Relaxed structures from a DFT study of GeH4 adsorbed on bare bixbyite In2O3(111)

They can include metastable forms and reference structures, such as a clean host or a free molecule. Learned potentials proposed many of the starting structures, and made any amorphous part.

A slab (GeH4In48O72), relaxed in r2SCAN+rVV10 with the first 40 atoms held:
125
Lattice="14.3236 0 0 -7.1618 12.4046 0 0 0 25" pbc="T T F"
O -0.072 6.263 5
O 1.769 9.211 5
O -1.705 9.331 5
O 3.417 6.011 5.369
O -3.668 6.436 5.37
O 0.243 12.359 5.369
O 10.505 0.03 5.508
O 8.788 2.981 5.468
O 1.933 3.287 5.507
O 5.347 3.3 5.468
O 7.343 6.12 5.468
O 9.039 9.083 5.508
In -0.003 8.268 5.784
In 6.966 1.944 5.857
In 9.152 5.06 5.857
In 5.36 5.396 5.857
In -1.804 5.543 5.966
In 3.259 8.071 5.965
In -1.462 11.191 5.966
In 10.611 2.016 6.104
In 3.6 2.203 6.105
In 1.517 5.307 6.093
In 7.268 8.181 6.105
In -3.327 8.433 6.094
In 1.802 11.065 6.093
In 0.326 2.225 6.333
In -5.4 11.005 6.333
In 5.066 11.575 6.333
O 1.904 0.682 6.372
O 12.775 1.308 6.37
O 6.798 10.41 6.373
O 5.116 0.781 6.595
O 11.085 4.04 6.595
O 5.277 7.579 6.595
O -0.346 4.232 6.854
O 3.665 9.989 6.854
O -3.326 10.585 6.854
O 1.596 7.308 7.069
O -1.633 7.364 7.07
O 0.03 10.133 7.069
O 7.219 2.197 7.958
O 5.454 5.051 7.958
O 8.807 5.152 7.959
O 10.517 1.814 8.234
O 3.471 2.385 8.235
O 7.489 8.201 8.235
O 1.93 4.868 8.37
O -3.915 8.295 8.371
O 1.977 11.646 8.368
O 0.309 1.987 8.468
O -5.597 11.138 8.468
O 5.282 11.68 8.467
In 2.046 0.824 8.83
In 5.348 1.29 8.754
In 12.582 1.36 8.828
In 10.528 3.987 8.754
In 5.6 7.124 8.756
In 6.85 10.216 8.829
In -0.002 4.134 8.974
In 7.159 4.133 8.972
In -3.583 10.335 8.974
In 3.579 10.338 8.972
In 1.736 6.908 9.122
In -2.05 7.44 9.118
In 0.306 10.456 9.117
In 8.716 1.144 9.192
In 3.791 4.282 9.193
In 8.97 6.977 9.193
O -0.319 6.275 9.483
O 1.877 8.999 9.473
O -1.568 9.53 9.482
O -1.936 3.4 9.578
O 5.179 9.03 9.578
O -3.252 12.375 9.579
O 6.828 0.065 9.713
O 10.846 5.882 9.714
O 3.804 6.453 9.719
O 5.516 3.113 9.987
O 8.865 3.217 9.989
O 7.101 6.068 9.989
O 1.627 0.9 10.88
O 12.722 0.958 10.878
O 7.126 10.538 10.879
O 0.341 4.032 11.094
O -3.84 10.085 11.095
O 3.493 10.685 11.091
O 3.237 4.221 11.345
O 9.041 0.689 11.352
O 9.201 7.485 11.354
O 1.544 6.965 11.544
In -0.327 6.038 11.621
O -1.907 7.582 11.588
In 2.093 9.099 11.606
In -1.765 9.663 11.616
O 0.36 10.262 11.578
In 7.05 0.085 11.842
In 10.718 6.063 11.843
In -1.523 2.958 11.851
In 3.702 6.247 11.853
In 5.354 9.605 11.853
In -3.839 12.235 11.853
In 11.059 0.195 11.981
In 1.799 2.723 11.981
In 8.619 9.479 11.982
In 8.958 2.87 12.089
In 5.165 3.205 12.085
In 7.351 6.321 12.089
In 7.158 12.402 12.163
O -1.942 4.975 12.441
O 3.811 8.24 12.442
O -1.882 11.585 12.444
O 6.975 2.145 12.483
O 8.971 4.966 12.483
O 5.532 5.283 12.485
O 3.666 1.825 12.578
O 10.901 2.254 12.583
O 6.913 8.311 12.581
O -5.462 11.339 12.95
O 5.386 11.459 12.949
O 0.063 2.001 12.952
H 0.446 5.324 14.066
H 2.814 6.063 14.244
H 2.267 3.645 14.316
Ge 1.79 5.033 14.733
H 1.659 5.121 16.24

A slab (GeH4In48O72), relaxed in r2SCAN+rVV10 with the first 40 atoms held:
125
Lattice="14.3236 0 0 -7.1618 12.4046 0 0 0 25" pbc="T T F"
O -0.072 6.263 5
O 1.769 9.211 5
O -1.705 9.331 5
O 3.417 6.011 5.369
O -3.668 6.436 5.37
O 0.243 12.359 5.369
O 10.505 0.03 5.508
O 8.788 2.981 5.468
O 1.933 3.287 5.507
O 5.347 3.3 5.468
O 7.343 6.12 5.468
O 9.039 9.083 5.508
In -0.003 8.268 5.784
In 6.966 1.944 5.857
In 9.152 5.06 5.857
In 5.36 5.396 5.857
In -1.804 5.543 5.966
In 3.259 8.071 5.965
In -1.462 11.191 5.966
In 10.611 2.016 6.104
In 3.6 2.203 6.105
In 1.517 5.307 6.093
In 7.268 8.181 6.105
In -3.327 8.433 6.094
In 1.802 11.065 6.093
In 0.326 2.225 6.333
In -5.4 11.005 6.333
In 5.066 11.575 6.333
O 1.904 0.682 6.372
O 12.775 1.308 6.37
O 6.798 10.41 6.373
O 5.116 0.781 6.595
O 11.085 4.04 6.595
O 5.277 7.579 6.595
O -0.346 4.232 6.854
O 3.665 9.989 6.854
O -3.326 10.585 6.854
O 1.596 7.308 7.069
O -1.633 7.364 7.07
O 0.03 10.133 7.069
O 7.218 2.198 7.958
O 5.453 5.051 7.959
O 8.806 5.153 7.958
O 10.517 1.814 8.234
O 3.472 2.385 8.235
O 7.489 8.201 8.234
O 1.93 4.867 8.371
O -3.917 8.294 8.367
O 1.976 11.642 8.37
O 0.309 1.988 8.468
O -5.598 11.139 8.467
O 5.28 11.68 8.468
In 2.046 0.825 8.83
In 5.349 1.288 8.757
In 12.581 1.36 8.831
In 10.528 3.986 8.754
In 5.602 7.124 8.755
In 6.85 10.217 8.828
In -0.002 4.134 8.974
In 7.159 4.134 8.972
In -3.586 10.335 8.972
In 3.577 10.336 8.974
In 1.739 6.909 9.118
In -2.051 7.442 9.117
In 0.306 10.454 9.123
In 8.715 1.142 9.193
In 3.791 4.28 9.193
In 8.97 6.977 9.192
O -0.312 6.281 9.482
O 1.882 8.991 9.482
O -1.575 9.531 9.472
O -1.934 3.401 9.578
O 5.18 9.028 9.578
O -3.253 12.375 9.578
O 6.828 0.069 9.719
O 10.848 5.881 9.714
O 3.802 6.452 9.714
O 5.513 3.116 9.989
O 8.865 3.22 9.987
O 7.1 6.069 9.989
O 1.629 0.903 10.88
O 12.726 0.96 10.881
O 7.127 10.539 10.878
O 0.342 4.037 11.095
O -3.843 10.087 11.091
O 3.494 10.684 11.094
O 9.045 0.693 11.345
O 3.236 4.226 11.355
O 9.202 7.485 11.352
O 0.352 10.259 11.544
In -0.33 6.045 11.616
O 1.544 6.962 11.588
O -1.91 7.585 11.578
In 2.091 9.101 11.62
In -1.769 9.668 11.606
In 10.72 6.064 11.843
In 3.709 6.251 11.843
In 7.058 0.083 11.854
In -1.52 2.963 11.854
In 5.357 9.607 11.851
In -3.838 12.239 11.854
In 11.061 0.197 11.981
In 1.8 2.725 11.983
In 8.619 9.48 11.981
In 8.96 2.872 12.086
In 5.169 3.206 12.09
In 7.354 6.323 12.09
In 7.161 12.403 12.163
O -1.935 4.983 12.444
O 3.819 8.235 12.441
O -1.885 11.585 12.442
O 6.978 2.15 12.485
O 8.973 4.968 12.483
O 5.532 5.287 12.483
O 3.664 1.831 12.582
O 10.905 2.263 12.579
O 6.916 8.313 12.583
O -5.461 11.34 12.949
O 0.068 2.005 12.95
O 5.391 11.459 12.952
H 2.308 10.137 14.064
H 0.494 11.829 14.233
H 10.026 0.147 14.318
Ge 1.894 11.448 14.73
H 1.872 11.293 16.237

A slab (GeH4In48O72), relaxed in r2SCAN+rVV10 with the first 40 atoms held:
125
Lattice="14.3236 0 0 -7.1618 12.4046 0 0 0 25" pbc="T T F"
O -0.072 6.263 5
O 1.769 9.211 5
O -1.705 9.331 5
O 3.417 6.011 5.369
O -3.668 6.436 5.37
O 0.243 12.359 5.369
O 10.505 0.03 5.508
O 8.788 2.981 5.468
O 1.933 3.287 5.507
O 5.347 3.3 5.468
O 7.343 6.12 5.468
O 9.039 9.083 5.508
In -0.003 8.268 5.784
In 6.966 1.944 5.857
In 9.152 5.06 5.857
In 5.36 5.396 5.857
In -1.804 5.543 5.966
In 3.259 8.071 5.965
In -1.462 11.191 5.966
In 10.611 2.016 6.104
In 3.6 2.203 6.105
In 1.517 5.307 6.093
In 7.268 8.181 6.105
In -3.327 8.433 6.094
In 1.802 11.065 6.093
In 0.326 2.225 6.333
In -5.4 11.005 6.333
In 5.066 11.575 6.333
O 1.904 0.682 6.372
O 12.775 1.308 6.37
O 6.798 10.41 6.373
O 5.116 0.781 6.595
O 11.085 4.04 6.595
O 5.277 7.579 6.595
O -0.346 4.232 6.854
O 3.665 9.989 6.854
O -3.326 10.585 6.854
O 1.596 7.308 7.069
O -1.633 7.364 7.07
O 0.03 10.133 7.069
O 7.218 2.198 7.958
O 5.451 5.05 7.958
O 8.805 5.151 7.957
O 10.518 1.814 8.234
O 3.471 2.385 8.234
O 7.488 8.202 8.233
O 1.932 4.865 8.368
O -3.913 8.296 8.367
O 1.978 11.643 8.37
O 0.309 1.986 8.468
O -5.598 11.138 8.468
O 5.281 11.679 8.469
In 2.045 0.823 8.829
In 5.348 1.289 8.754
In 12.582 1.359 8.831
In 10.529 3.988 8.756
In 5.601 7.124 8.754
In 6.85 10.216 8.83
In -0.001 4.132 8.972
In 7.158 4.133 8.973
In -3.582 10.335 8.974
In 3.578 10.335 8.975
In 1.737 6.908 9.116
In -2.049 7.443 9.122
In 0.306 10.456 9.117
In 8.717 1.144 9.191
In 3.791 4.279 9.191
In 8.97 6.976 9.188
O -0.31 6.276 9.474
O 1.874 8.993 9.483
O -1.568 9.539 9.483
O -1.934 3.4 9.579
O 5.179 9.029 9.579
O -3.252 12.377 9.577
O 6.831 0.066 9.712
O 10.846 5.88 9.715
O 3.8 6.454 9.713
O 5.512 3.114 9.989
O 8.865 3.217 9.987
O 7.094 6.067 9.985
O 1.628 0.9 10.88
O 12.723 0.96 10.881
O 7.127 10.538 10.88
O 0.341 4.033 11.094
O -3.839 10.089 11.094
O 3.492 10.683 11.096
O 9.192 7.488 11.333
O 9.043 0.691 11.352
O 3.234 4.226 11.351
O -1.904 7.58 11.547
In -0.331 6.039 11.608
O 1.543 6.959 11.582
In 2.089 9.098 11.617
In -1.768 9.668 11.622
O 0.357 10.262 11.591
In 7.053 0.09 11.841
In 10.715 6.074 11.848
In 3.706 6.251 11.842
In -1.524 2.962 11.855
In 5.356 9.606 11.856
In -3.84 12.24 11.852
In 11.06 0.196 11.982
In 1.798 2.724 11.982
In 8.622 9.478 11.978
In 8.959 2.875 12.088
In 5.165 3.208 12.089
In 7.351 6.325 12.084
In 7.16 12.402 12.165
O -1.938 4.982 12.444
O 3.814 8.237 12.442
O -1.882 11.602 12.435
O 6.976 2.151 12.481
O 8.968 4.97 12.48
O 5.529 5.288 12.481
O 3.66 1.834 12.583
O 10.901 2.257 12.583
O 6.916 8.314 12.588
O 0.066 2.003 12.95
O -5.459 11.336 12.952
O 5.388 11.461 12.95
H -3.876 7.319 14.005
H -2.539 9.401 14.025
H -1.496 7.24 14.729
Ge -2.764 8.07 14.753
H -3.236 8.35 16.167

A slab (GeH4In48O72), relaxed in r2SCAN+rVV10 with the first 40 atoms held:
125
Lattice="14.3236 0 0 -7.1618 12.4046 0 0 0 25" pbc="T T F"
O -0.072 6.263 5
O 1.769 9.211 5
O -1.705 9.331 5
O 3.417 6.011 5.369
O -3.668 6.436 5.37
O 0.243 12.359 5.369
O 10.505 0.03 5.508
O 8.788 2.981 5.468
O 1.933 3.287 5.507
O 5.347 3.3 5.468
O 7.343 6.12 5.468
O 9.039 9.083 5.508
In -0.003 8.268 5.784
In 6.966 1.944 5.857
In 9.152 5.06 5.857
In 5.36 5.396 5.857
In -1.804 5.543 5.966
In 3.259 8.071 5.965
In -1.462 11.191 5.966
In 10.611 2.016 6.104
In 3.6 2.203 6.105
In 1.517 5.307 6.093
In 7.268 8.181 6.105
In -3.327 8.433 6.094
In 1.802 11.065 6.093
In 0.326 2.225 6.333
In -5.4 11.005 6.333
In 5.066 11.575 6.333
O 1.904 0.682 6.372
O 12.775 1.308 6.37
O 6.798 10.41 6.373
O 5.116 0.781 6.595
O 11.085 4.04 6.595
O 5.277 7.579 6.595
O -0.346 4.232 6.854
O 3.665 9.989 6.854
O -3.326 10.585 6.854
O 1.596 7.308 7.069
O -1.633 7.364 7.07
O 0.03 10.133 7.069
O 7.223 2.2 7.978
O 5.452 5.045 7.976
O 8.811 5.148 7.98
O 10.504 1.835 8.255
O 3.489 2.38 8.253
O 7.482 8.194 8.251
O 1.923 4.869 8.374
O -3.913 8.293 8.397
O 1.977 11.636 8.383
O 0.306 1.993 8.48
O -5.59 11.141 8.479
O 5.278 11.679 8.479
In 10.546 4.004 8.748
In 5.584 7.138 8.746
In 2.042 0.827 8.831
In 5.346 1.27 8.753
In 12.581 1.358 8.831
In 6.856 10.223 8.833
In -0.007 4.136 8.975
In 7.154 4.139 8.97
In -3.585 10.335 8.977
In 3.582 10.334 8.976
In 1.738 6.911 9.109
In -2.029 7.449 9.1
In 0.309 10.425 9.099
In 8.71 1.139 9.166
In 3.784 4.284 9.174
In 8.965 6.976 9.197
O -0.308 6.286 9.519
O 1.877 8.991 9.512
O -1.567 9.528 9.517
O -1.94 3.404 9.603
O 5.182 9.036 9.608
O -3.25 12.369 9.613
O 6.838 0.047 9.725
O 10.851 5.901 9.741
O 3.798 6.455 9.727
O 5.557 3.083 10.039
O 7.092 6.066 10.02
O 8.861 3.263 10.055
O 1.635 0.914 10.893
O 12.714 0.963 10.895
O 7.141 10.542 10.893
O 0.333 4.032 11.112
O -3.844 10.051 11.115
O 3.471 10.705 11.108
O 3.21 4.227 11.333
O 9.002 0.712 11.395
O 9.157 7.4 11.451
O 1.56 6.957 11.637
In 2.102 9.09 11.647
O 0.35 10.218 11.644
In -0.3 6.027 11.655
O -1.858 7.59 11.659
In -1.782 9.661 11.652
In -3.498 6.188 11.84
In -0.074 12.34 11.822
In -1.512 2.955 11.86
In 3.664 6.267 11.857
In 5.355 9.628 11.86
In -3.84 12.249 11.855
In 11.085 0.17 12.015
In 1.779 2.724 12.006
In 8.627 9.499 12.021
In 9.054 2.783 12.059
In 5.056 3.264 12.061
In 7.231 6.422 12.085
In 0.008 0.001 12.18
O -1.959 4.969 12.47
O 5.502 5.294 12.545
O 3.839 8.25 12.459
O -1.887 11.607 12.476
O 3.661 1.842 12.639
O 10.931 2.22 12.673
O 8.909 4.907 12.746
O 6.915 8.377 12.659
O 6.974 2.163 12.771
O 0.058 2.001 12.973
O -5.442 11.362 12.97
O 5.41 11.455 12.977
H 9.016 4.892 13.709
Ge 6.85 2.003 14.592
H 7.001 0.521 14.911
H 5.503 2.57 15.004
H 8.02 2.811 15.154
